Relaxed structures from a DFT study of the solute In on the (111) surface of Cu (Fm-3m); unreconstructed, with the A step (close-packed, with a square microfacet), on the vicinal (557) surface with terraces 12.4 Å wide, one In per 7.6 Å of step

They can include metastable forms, forms that only their symmetry keeps from distorting, and reference structures, such as a clean host or a free molecule. Many lattices were held, and may come from another functional.

A slab (83 Cu and 1 In atoms), relaxed in PBEsol with the first 42 atoms held:
84
Lattice="7.5721 0 0 3.786 12.5568 0 0 0 23.7" pbc="T T F"
Cu 3.155 8.561 5.507
Cu 5.679 8.561 5.507
Cu 8.203 8.561 5.507
Cu 4.417 10.718 5.866
Cu 6.941 10.718 5.866
Cu 9.465 10.718 5.866
Cu 1.893 0.317 6.224
Cu 4.417 0.317 6.224
Cu 6.941 0.317 6.224
Cu 3.155 2.473 6.583
Cu 5.679 2.473 6.583
Cu 8.203 2.473 6.583
Cu 1.893 4.63 6.942
Cu 4.417 4.63 6.942
Cu 6.941 4.63 6.942
Cu 3.155 6.786 7.301
Cu 5.679 6.786 7.301
Cu 8.203 6.786 7.301
Cu 4.417 8.942 7.659
Cu 6.941 8.942 7.659
Cu 9.465 8.942 7.659
Cu 5.679 11.098 8.018
Cu 8.203 11.098 8.018
Cu 10.727 11.098 8.018
Cu 0.631 0.698 8.377
Cu 3.155 0.698 8.377
Cu 5.679 0.698 8.377
Cu 1.893 2.854 8.736
Cu 4.417 2.854 8.736
Cu 6.941 2.854 8.736
Cu 3.155 5.01 9.094
Cu 5.679 5.01 9.094
Cu 8.203 5.01 9.094
Cu 4.417 7.166 9.453
Cu 6.941 7.166 9.453
Cu 9.465 7.166 9.453
Cu 3.155 9.322 9.812
Cu 5.679 9.322 9.812
Cu 8.203 9.322 9.812
Cu 4.417 11.479 10.171
Cu 6.941 11.479 10.171
Cu 9.465 11.479 10.171
Cu 1.894 1.074 10.509
Cu 4.416 1.074 10.509
Cu 6.941 1.077 10.508
Cu 3.155 3.235 10.866
Cu 5.679 3.235 10.865
Cu 8.203 3.235 10.865
Cu 1.894 5.4 11.236
Cu 4.416 5.4 11.236
Cu 6.941 5.399 11.233
Cu 3.155 7.549 11.606
Cu 5.677 7.541 11.603
Cu 8.205 7.541 11.603
Cu 6.941 9.701 11.95
Cu 4.411 9.705 11.954
Cu 9.471 9.705 11.954
Cu 5.676 11.857 12.303
Cu 8.206 11.857 12.303
Cu 10.727 11.856 12.305
Cu 0.632 1.463 12.643
Cu 3.155 1.464 12.644
Cu 5.678 1.463 12.643
Cu 1.893 3.648 12.987
Cu 4.417 3.648 12.987
Cu 6.941 3.643 12.985
Cu 3.155 5.802 13.421
Cu 5.686 5.796 13.42
Cu 8.197 5.796 13.42
Cu 4.439 7.916 13.732
Cu 6.941 7.945 13.724
Cu 9.443 7.916 13.732
Cu 5.712 10.098 14.088
Cu 8.17 10.098 14.088
Cu 4.44 12.281 14.441
Cu 6.941 12.254 14.424
Cu 9.442 12.281 14.441
In 3.155 10.002 14.692
Cu 1.899 1.831 14.771
Cu 4.411 1.831 14.771
Cu 6.941 1.826 14.77
Cu 3.155 3.937 15.05
Cu 5.68 3.927 15.047
Cu 8.202 3.927 15.047

A slab (83 Cu and 1 In atoms), relaxed in PBEsol with the first 42 atoms held:
84
Lattice="7.5721 0 0 3.786 12.5568 0 0 0 23.7" pbc="T T F"
Cu 3.155 8.561 5.507
Cu 5.679 8.561 5.507
Cu 8.203 8.561 5.507
Cu 4.417 10.718 5.866
Cu 6.941 10.718 5.866
Cu 9.465 10.718 5.866
Cu 1.893 0.317 6.224
Cu 4.417 0.317 6.224
Cu 6.941 0.317 6.224
Cu 3.155 2.473 6.583
Cu 5.679 2.473 6.583
Cu 8.203 2.473 6.583
Cu 1.893 4.63 6.942
Cu 4.417 4.63 6.942
Cu 6.941 4.63 6.942
Cu 3.155 6.786 7.301
Cu 5.679 6.786 7.301
Cu 8.203 6.786 7.301
Cu 4.417 8.942 7.659
Cu 6.941 8.942 7.659
Cu 9.465 8.942 7.659
Cu 5.679 11.098 8.018
Cu 8.203 11.098 8.018
Cu 10.727 11.098 8.018
Cu 0.631 0.698 8.377
Cu 3.155 0.698 8.377
Cu 5.679 0.698 8.377
Cu 1.893 2.854 8.736
Cu 4.417 2.854 8.736
Cu 6.941 2.854 8.736
Cu 3.155 5.01 9.094
Cu 5.679 5.01 9.094
Cu 8.203 5.01 9.094
Cu 4.417 7.166 9.453
Cu 6.941 7.166 9.453
Cu 9.465 7.166 9.453
Cu 3.155 9.322 9.812
Cu 5.679 9.322 9.812
Cu 8.203 9.322 9.812
Cu 4.417 11.479 10.171
Cu 6.941 11.479 10.171
Cu 9.465 11.479 10.171
Cu 1.891 1.081 10.508
Cu 4.417 1.082 10.504
Cu 6.943 1.081 10.508
Cu 3.153 3.242 10.867
Cu 5.681 3.242 10.867
Cu 8.203 3.243 10.876
Cu 4.417 5.405 11.236
Cu 1.889 5.401 11.255
Cu 6.945 5.401 11.255
Cu 3.155 7.55 11.604
Cu 5.68 7.55 11.604
Cu 8.203 7.552 11.611
Cu 6.939 9.724 11.943
Cu 9.467 9.724 11.943
Cu 4.417 9.716 11.952
Cu 5.678 11.878 12.3
Cu 8.203 11.874 12.293
Cu 10.728 11.878 12.3
Cu 3.162 1.466 12.639
Cu 5.672 1.466 12.639
Cu 0.631 1.465 12.652
Cu 1.894 3.618 13.007
Cu 6.94 3.618 13.007
Cu 4.417 3.653 12.988
Cu 3.201 5.828 13.431
Cu 5.633 5.828 13.431
Cu 4.417 7.997 13.733
Cu 6.898 8.049 13.736
Cu 9.508 8.049 13.736
In 8.203 5.855 13.959
Cu 3.163 10.128 14.089
Cu 5.671 10.128 14.089
Cu 8.203 10.116 14.082
Cu 4.417 12.217 14.433
Cu 6.955 12.214 14.427
Cu 9.451 12.214 14.427
Cu 1.925 1.719 14.774
Cu 6.909 1.719 14.774
Cu 4.417 1.797 14.769
Cu 3.141 3.892 15.049
Cu 5.693 3.892 15.049
Cu 8.203 3.658 15.2

A slab (83 Cu and 1 In atoms), relaxed in PBEsol with the first 42 atoms held:
84
Lattice="7.5721 0 0 3.786 12.5568 0 0 0 23.7" pbc="T T F"
Cu 3.155 8.561 5.507
Cu 5.679 8.561 5.507
Cu 8.203 8.561 5.507
Cu 4.417 10.718 5.866
Cu 6.941 10.718 5.866
Cu 9.465 10.718 5.866
Cu 1.893 0.317 6.224
Cu 4.417 0.317 6.224
Cu 6.941 0.317 6.224
Cu 3.155 2.473 6.583
Cu 5.679 2.473 6.583
Cu 8.203 2.473 6.583
Cu 1.893 4.63 6.942
Cu 4.417 4.63 6.942
Cu 6.941 4.63 6.942
Cu 3.155 6.786 7.301
Cu 5.679 6.786 7.301
Cu 8.203 6.786 7.301
Cu 4.417 8.942 7.659
Cu 6.941 8.942 7.659
Cu 9.465 8.942 7.659
Cu 5.679 11.098 8.018
Cu 8.203 11.098 8.018
Cu 10.727 11.098 8.018
Cu 0.631 0.698 8.377
Cu 3.155 0.698 8.377
Cu 5.679 0.698 8.377
Cu 1.893 2.854 8.736
Cu 4.417 2.854 8.736
Cu 6.941 2.854 8.736
Cu 3.155 5.01 9.094
Cu 5.679 5.01 9.094
Cu 8.203 5.01 9.094
Cu 4.417 7.166 9.453
Cu 6.941 7.166 9.453
Cu 9.465 7.166 9.453
Cu 3.155 9.322 9.812
Cu 5.679 9.322 9.812
Cu 8.203 9.322 9.812
Cu 4.417 11.479 10.171
Cu 6.941 11.479 10.171
Cu 9.465 11.479 10.171
Cu 1.89 1.077 10.51
Cu 4.417 1.08 10.512
Cu 6.944 1.077 10.51
Cu 3.158 3.235 10.858
Cu 5.676 3.235 10.858
Cu 8.203 3.24 10.864
Cu 1.895 5.401 11.236
Cu 4.417 5.401 11.239
Cu 6.939 5.401 11.236
Cu 3.155 7.542 11.609
Cu 5.679 7.542 11.609
Cu 8.203 7.553 11.596
Cu 4.417 9.705 11.952
Cu 6.939 9.709 11.952
Cu 9.467 9.709 11.952
Cu 5.677 11.869 12.301
Cu 8.203 11.868 12.303
Cu 10.729 11.869 12.301
Cu 3.153 1.472 12.644
Cu 5.682 1.472 12.644
Cu 0.631 1.482 12.652
Cu 4.417 3.644 12.973
Cu 1.887 3.653 12.984
Cu 6.947 3.653 12.984
Cu 3.157 5.807 13.436
Cu 5.677 5.807 13.436
Cu 8.203 5.835 13.396
Cu 4.417 7.956 13.734
Cu 6.939 7.957 13.733
Cu 9.468 7.957 13.733
Cu 3.157 10.09 14.082
Cu 5.677 10.09 14.082
Cu 8.203 10.084 14.082
Cu 4.417 12.221 14.427
Cu 6.943 12.211 14.423
Cu 9.463 12.211 14.423
Cu 1.904 1.776 14.768
Cu 4.417 1.772 14.763
Cu 6.93 1.776 14.768
Cu 3.196 3.891 15.048
Cu 5.638 3.891 15.048
In 8.203 4.077 15.459

A slab (84 Cu and 1 In atoms), relaxed in PBEsol with the first 42 atoms held:
85
Lattice="7.5721 0 0 3.786 12.5568 0 0 0 23.7" pbc="T T F"
Cu 3.155 8.561 5.507
Cu 5.679 8.561 5.507
Cu 8.203 8.561 5.507
Cu 4.417 10.718 5.866
Cu 6.941 10.718 5.866
Cu 9.465 10.718 5.866
Cu 1.893 0.317 6.224
Cu 4.417 0.317 6.224
Cu 6.941 0.317 6.224
Cu 3.155 2.473 6.583
Cu 5.679 2.473 6.583
Cu 8.203 2.473 6.583
Cu 1.893 4.63 6.942
Cu 4.417 4.63 6.942
Cu 6.941 4.63 6.942
Cu 3.155 6.786 7.301
Cu 5.679 6.786 7.301
Cu 8.203 6.786 7.301
Cu 4.417 8.942 7.659
Cu 6.941 8.942 7.659
Cu 9.465 8.942 7.659
Cu 5.679 11.098 8.018
Cu 8.203 11.098 8.018
Cu 10.727 11.098 8.018
Cu 0.631 0.698 8.377
Cu 3.155 0.698 8.377
Cu 5.679 0.698 8.377
Cu 1.893 2.854 8.736
Cu 4.417 2.854 8.736
Cu 6.941 2.854 8.736
Cu 3.155 5.01 9.094
Cu 5.679 5.01 9.094
Cu 8.203 5.01 9.094
Cu 4.417 7.166 9.453
Cu 6.941 7.166 9.453
Cu 9.465 7.166 9.453
Cu 3.155 9.322 9.812
Cu 5.679 9.322 9.812
Cu 8.203 9.322 9.812
Cu 4.417 11.479 10.171
Cu 6.941 11.479 10.171
Cu 9.465 11.479 10.171
Cu 1.894 1.075 10.512
Cu 4.416 1.075 10.512
Cu 6.941 1.079 10.512
Cu 3.155 3.237 10.872
Cu 5.677 3.237 10.862
Cu 8.205 3.237 10.862
Cu 1.902 5.399 11.228
Cu 4.408 5.399 11.228
Cu 6.941 5.403 11.243
Cu 3.155 7.545 11.619
Cu 5.681 7.552 11.602
Cu 8.201 7.552 11.602
Cu 4.418 9.702 11.958
Cu 6.941 9.706 11.951
Cu 9.464 9.702 11.958
Cu 5.679 11.864 12.305
Cu 8.203 11.864 12.305
Cu 10.727 11.863 12.301
Cu 0.632 1.466 12.645
Cu 3.155 1.469 12.646
Cu 5.678 1.466 12.645
Cu 1.888 3.644 13
Cu 4.422 3.644 13
Cu 6.941 3.637 12.983
Cu 3.155 5.805 13.434
Cu 5.641 5.808 13.383
Cu 8.241 5.808 13.383
Cu 4.42 7.96 13.757
Cu 6.941 7.98 13.761
Cu 9.462 7.96 13.757
Cu 3.155 10.099 14.086
Cu 5.678 10.104 14.09
Cu 8.204 10.104 14.09
Cu 4.416 12.23 14.432
Cu 6.941 12.232 14.431
Cu 9.466 12.23 14.432
Cu 1.891 1.801 14.77
Cu 4.419 1.801 14.77
Cu 6.941 1.8 14.766
Cu 3.155 3.908 15.06
Cu 5.678 3.913 15.091
Cu 8.204 3.913 15.091
In 6.941 6.213 15.726

A slab (84 Cu and 1 In atoms), relaxed in PBEsol with the first 42 atoms held:
85
Lattice="7.5721 0 0 3.786 12.5568 0 0 0 23.7" pbc="T T F"
Cu 3.155 8.561 5.507
Cu 5.679 8.561 5.507
Cu 8.203 8.561 5.507
Cu 4.417 10.718 5.866
Cu 6.941 10.718 5.866
Cu 9.465 10.718 5.866
Cu 1.893 0.317 6.224
Cu 4.417 0.317 6.224
Cu 6.941 0.317 6.224
Cu 3.155 2.473 6.583
Cu 5.679 2.473 6.583
Cu 8.203 2.473 6.583
Cu 1.893 4.63 6.942
Cu 4.417 4.63 6.942
Cu 6.941 4.63 6.942
Cu 3.155 6.786 7.301
Cu 5.679 6.786 7.301
Cu 8.203 6.786 7.301
Cu 4.417 8.942 7.659
Cu 6.941 8.942 7.659
Cu 9.465 8.942 7.659
Cu 5.679 11.098 8.018
Cu 8.203 11.098 8.018
Cu 10.727 11.098 8.018
Cu 0.631 0.698 8.377
Cu 3.155 0.698 8.377
Cu 5.679 0.698 8.377
Cu 1.893 2.854 8.736
Cu 4.417 2.854 8.736
Cu 6.941 2.854 8.736
Cu 3.155 5.01 9.094
Cu 5.679 5.01 9.094
Cu 8.203 5.01 9.094
Cu 4.417 7.166 9.453
Cu 6.941 7.166 9.453
Cu 9.465 7.166 9.453
Cu 3.155 9.322 9.812
Cu 5.679 9.322 9.812
Cu 8.203 9.322 9.812
Cu 4.417 11.479 10.171
Cu 6.941 11.479 10.171
Cu 9.465 11.479 10.171
Cu 1.894 1.078 10.511
Cu 4.417 1.076 10.513
Cu 6.94 1.078 10.511
Cu 3.156 3.238 10.866
Cu 5.678 3.238 10.866
Cu 8.203 3.244 10.863
Cu 1.895 5.402 11.241
Cu 4.417 5.403 11.242
Cu 6.939 5.402 11.241
Cu 3.157 7.545 11.613
Cu 5.677 7.545 11.613
Cu 8.203 7.541 11.61
Cu 4.417 9.709 11.944
Cu 6.947 9.703 11.94
Cu 9.459 9.703 11.94
Cu 5.679 11.868 12.297
Cu 8.203 11.863 12.311
Cu 10.727 11.868 12.297
Cu 0.631 1.478 12.637
Cu 3.156 1.465 12.65
Cu 5.678 1.465 12.65
Cu 1.894 3.653 12.988
Cu 4.417 3.651 12.988
Cu 6.94 3.653 12.988
Cu 3.157 5.813 13.436
Cu 5.677 5.813 13.436
Cu 8.203 5.811 13.433
Cu 6.944 7.953 13.739
Cu 9.462 7.953 13.739
Cu 4.417 7.962 13.76
Cu 3.129 10.088 14.064
Cu 5.705 10.088 14.064
Cu 8.203 10.088 14.093
Cu 6.939 12.226 14.447
Cu 9.467 12.226 14.447
Cu 4.417 12.255 14.422
Cu 1.894 1.805 14.774
Cu 4.417 1.797 14.771
Cu 6.94 1.805 14.774
Cu 3.156 3.908 15.046
Cu 5.678 3.908 15.046
Cu 8.203 3.912 15.045
In 4.417 10.4 16.372

A slab (84 Cu and 1 In atoms), relaxed in PBEsol with the first 42 atoms held:
85
Lattice="7.5721 0 0 3.786 12.5568 0 0 0 23.7" pbc="T T F"
Cu 3.155 8.561 5.507
Cu 5.679 8.561 5.507
Cu 8.203 8.561 5.507
Cu 4.417 10.718 5.866
Cu 6.941 10.718 5.866
Cu 9.465 10.718 5.866
Cu 1.893 0.317 6.224
Cu 4.417 0.317 6.224
Cu 6.941 0.317 6.224
Cu 3.155 2.473 6.583
Cu 5.679 2.473 6.583
Cu 8.203 2.473 6.583
Cu 1.893 4.63 6.942
Cu 4.417 4.63 6.942
Cu 6.941 4.63 6.942
Cu 3.155 6.786 7.301
Cu 5.679 6.786 7.301
Cu 8.203 6.786 7.301
Cu 4.417 8.942 7.659
Cu 6.941 8.942 7.659
Cu 9.465 8.942 7.659
Cu 5.679 11.098 8.018
Cu 8.203 11.098 8.018
Cu 10.727 11.098 8.018
Cu 0.631 0.698 8.377
Cu 3.155 0.698 8.377
Cu 5.679 0.698 8.377
Cu 1.893 2.854 8.736
Cu 4.417 2.854 8.736
Cu 6.941 2.854 8.736
Cu 3.155 5.01 9.094
Cu 5.679 5.01 9.094
Cu 8.203 5.01 9.094
Cu 4.417 7.166 9.453
Cu 6.941 7.166 9.453
Cu 9.465 7.166 9.453
Cu 3.155 9.322 9.812
Cu 5.679 9.322 9.812
Cu 8.203 9.322 9.812
Cu 4.417 11.479 10.171
Cu 6.941 11.479 10.171
Cu 9.465 11.479 10.171
Cu 1.893 1.079 10.51
Cu 4.417 1.079 10.509
Cu 6.941 1.079 10.509
Cu 3.155 3.239 10.865
Cu 5.679 3.24 10.864
Cu 8.203 3.239 10.865
Cu 1.893 5.406 11.243
Cu 4.417 5.404 11.241
Cu 6.942 5.404 11.241
Cu 3.158 7.545 11.605
Cu 5.679 7.544 11.615
Cu 8.2 7.545 11.605
Cu 4.42 9.706 11.95
Cu 6.938 9.706 11.95
Cu 9.465 9.71 11.939
Cu 5.679 11.864 12.304
Cu 8.203 11.869 12.301
Cu 10.727 11.869 12.301
Cu 0.631 1.468 12.644
Cu 3.155 1.468 12.644
Cu 5.679 1.469 12.645
Cu 1.893 3.651 12.985
Cu 4.417 3.652 12.985
Cu 6.941 3.652 12.985
Cu 3.158 5.808 13.438
Cu 5.679 5.814 13.434
Cu 8.2 5.808 13.438
Cu 9.465 7.936 13.719
Cu 4.415 7.958 13.753
Cu 6.943 7.958 13.753
Cu 3.178 10.11 14.08
Cu 5.679 10.098 14.096
Cu 8.18 10.11 14.08
Cu 4.419 12.233 14.433
Cu 6.939 12.233 14.433
Cu 9.465 12.223 14.445
Cu 1.893 1.799 14.768
Cu 4.418 1.797 14.767
Cu 6.94 1.797 14.767
Cu 3.155 3.903 15.044
Cu 5.679 3.905 15.042
Cu 8.203 3.903 15.044
In 9.465 9.021 16.159
